Relaxed surfaces of Mg6GeO8 (Fm-3m)

Miller indices refer to the conventional cell with roughly a = 8.3 Å. A slab's termination, or an adsorbate's site, needn't be the most stable one. Unless it was free, the lattice is the bulk crystal's, which may come from another functional.

A (111) slab (4 Ge, 24 Mg and 32 O atoms), relaxed in RPBE:
60
Lattice="6.0637 0 0 0 10.5027 0 0 0 24.222" pbc="T T F"
Mg 1.559 1.066 7.531
Mg 1.612 6.055 7.537
Mg 5.944 8.781 7.509
O 0.117 7.058 8.245
O 1.42 9.729 8.151
O 0.018 1.621 8.542
O 2.961 1.729 8.54
O 3.008 6.924 8.526
O 1.594 4.464 8.551
O 4.472 4.498 8.589
O 4.643 9.655 8.565
Mg 4.505 2.665 9.354
Mg 3.067 0.033 9.622
Ge 3.118 5.21 9.596
Mg 4.491 7.819 9.644
Ge 5.964 0.078 9.665
Mg 1.565 2.707 9.701
Mg 6.027 5.218 9.656
Mg 1.549 7.852 9.705
O 1.346 0.736 10.735
O 1.661 6.067 10.747
O 0.026 8.91 10.672
O 4.658 0.786 10.791
O 3.037 3.688 10.787
O 4.434 6.104 10.777
O 0.025 3.496 10.9
O 3.016 8.783 10.88
Mg 6.037 1.8 12.095
Mg 4.549 4.331 12.099
Mg 1.517 4.421 12.123
Mg 3.005 6.953 12.127
Mg 1.501 9.637 12.099
Mg 4.533 9.617 12.123
O 3.057 5.257 13.322
O 6.048 10.472 13.342
O 1.402 2.648 13.445
O 0.005 5.065 13.435
O 1.626 7.966 13.431
O 4.693 2.686 13.475
O 4.378 8.017 13.487
O 3.058 10.345 13.55
Mg 4.581 0.9 14.517
Mg 4.597 6.045 14.521
Mg 1.459 0.933 14.578
Ge 0.086 3.543 14.626
Mg 2.995 3.534 14.566
Mg 0.035 8.719 14.601
Ge 2.932 8.675 14.558
Mg 1.473 6.087 14.868
O 1.44 4.254 15.633
O 6.04 1.828 15.696
O 4.625 4.288 15.671
O 5.993 7.024 15.682
O 3.05 7.132 15.68
O 1.611 9.6 15.657
O 3.149 1.695 15.977
O 4.452 9.526 16.071
Mg 4.644 2.697 16.686
Mg 4.591 7.686 16.691
Mg 2.912 10.474 16.713

A (111) slab with H added as an adsorbate (4 Ge, 1 H, 24 Mg and 32 O atoms, net moment 0.9 μB), relaxed in RPBE with the first 41 atoms held:
61
Lattice="6.0637 0 0 0 10.5027 0 0 0 24.222" pbc="T T F"
Mg 1.559 1.066 6.281
Mg 1.612 6.055 6.287
Mg 5.944 8.781 6.259
O 1.42 9.729 6.901
O 0.117 7.058 6.995
O 0.018 1.621 7.292
O 2.961 1.729 7.29
O 1.594 4.464 7.301
O 4.472 4.498 7.339
O 3.008 6.924 7.276
O 4.643 9.655 7.315
Mg 4.505 2.665 8.104
Ge 3.118 5.21 8.346
Mg 3.067 0.033 8.372
Ge 5.964 0.078 8.415
Mg 6.027 5.218 8.406
Mg 4.491 7.819 8.394
Mg 1.565 2.707 8.451
Mg 1.549 7.852 8.455
O 0.026 8.91 9.422
O 1.346 0.736 9.485
O 4.658 0.786 9.541
O 3.037 3.688 9.537
O 1.661 6.067 9.497
O 4.434 6.104 9.527
O 3.016 8.783 9.63
O 0.025 3.496 9.65
Mg 6.037 1.8 10.845
Mg 4.549 4.331 10.849
Mg 1.501 9.637 10.849
Mg 1.517 4.421 10.873
Mg 3.005 6.953 10.877
Mg 4.533 9.617 10.873
O 3.057 5.257 12.072
O 6.048 10.472 12.092
O 1.402 2.648 12.195
O 4.693 2.686 12.225
O 0.005 5.065 12.185
O 1.626 7.966 12.181
O 4.378 8.017 12.237
O 3.058 10.345 12.3
Mg 4.578 0.836 13.298
Mg 3.049 3.459 13.279
Ge 6.051 3.48 13.311
Mg 4.579 6.078 13.316
Ge 2.97 8.724 13.344
Mg 1.506 0.911 13.353
Mg 0.04 8.748 13.364
Mg 1.474 6.226 13.499
O 0.005 1.902 14.43
O 4.672 4.239 14.439
O 1.502 4.338 14.36
O 3.069 7.134 14.441
O 1.641 9.624 14.436
O 5.988 7.031 14.458
O 3.126 1.713 14.585
O 4.418 9.56 14.635
H 1.357 4.22 15.308
Mg 4.598 2.607 15.53
Mg 4.595 7.776 15.477
Mg 2.935 0.029 15.596

A (111) slab with H added as an adsorbate (4 Ge, 1 H, 24 Mg and 32 O atoms, net moment 1 μB), relaxed in RPBE with the first 41 atoms held:
61
Lattice="6.0637 0 0 0 10.5027 0 0 0 24.222" pbc="T T F"
Mg 1.559 1.066 6.281
Mg 1.612 6.055 6.287
Mg 5.944 8.781 6.259
O 1.42 9.729 6.901
O 0.117 7.058 6.995
O 0.018 1.621 7.292
O 2.961 1.729 7.29
O 1.594 4.464 7.301
O 4.472 4.498 7.339
O 3.008 6.924 7.276
O 4.643 9.655 7.315
Mg 4.505 2.665 8.104
Ge 3.118 5.21 8.346
Mg 3.067 0.033 8.372
Ge 5.964 0.078 8.415
Mg 6.027 5.218 8.406
Mg 4.491 7.819 8.394
Mg 1.565 2.707 8.451
Mg 1.549 7.852 8.455
O 0.026 8.91 9.422
O 1.346 0.736 9.485
O 4.658 0.786 9.541
O 3.037 3.688 9.537
O 1.661 6.067 9.497
O 4.434 6.104 9.527
O 3.016 8.783 9.63
O 0.025 3.496 9.65
Mg 6.037 1.8 10.845
Mg 4.549 4.331 10.849
Mg 1.501 9.637 10.849
Mg 1.517 4.421 10.873
Mg 3.005 6.953 10.877
Mg 4.533 9.617 10.873
O 3.057 5.257 12.072
O 6.048 10.472 12.092
O 1.402 2.648 12.195
O 4.693 2.686 12.225
O 0.005 5.065 12.185
O 1.626 7.966 12.181
O 4.378 8.017 12.237
O 3.058 10.345 12.3
Mg 4.57 0.886 13.277
Mg 4.533 6.024 13.303
Mg 1.565 6.085 13.339
Ge 2.971 8.72 13.331
Mg 1.494 0.925 13.372
Ge 0.069 3.52 13.389
Mg 2.979 3.489 13.358
Mg 0.024 8.797 13.369
O 6.043 1.854 14.448
O 4.617 4.27 14.442
O 1.404 4.357 14.359
O 3.036 7.102 14.388
O 1.625 9.586 14.428
O 4.425 9.482 14.583
O 3.144 1.655 14.691
O 5.925 6.944 14.674
H 0.272 6.2 15.16
Mg 4.617 2.656 15.484
Mg 4.372 7.79 15.63
Mg 2.944 10.435 15.601
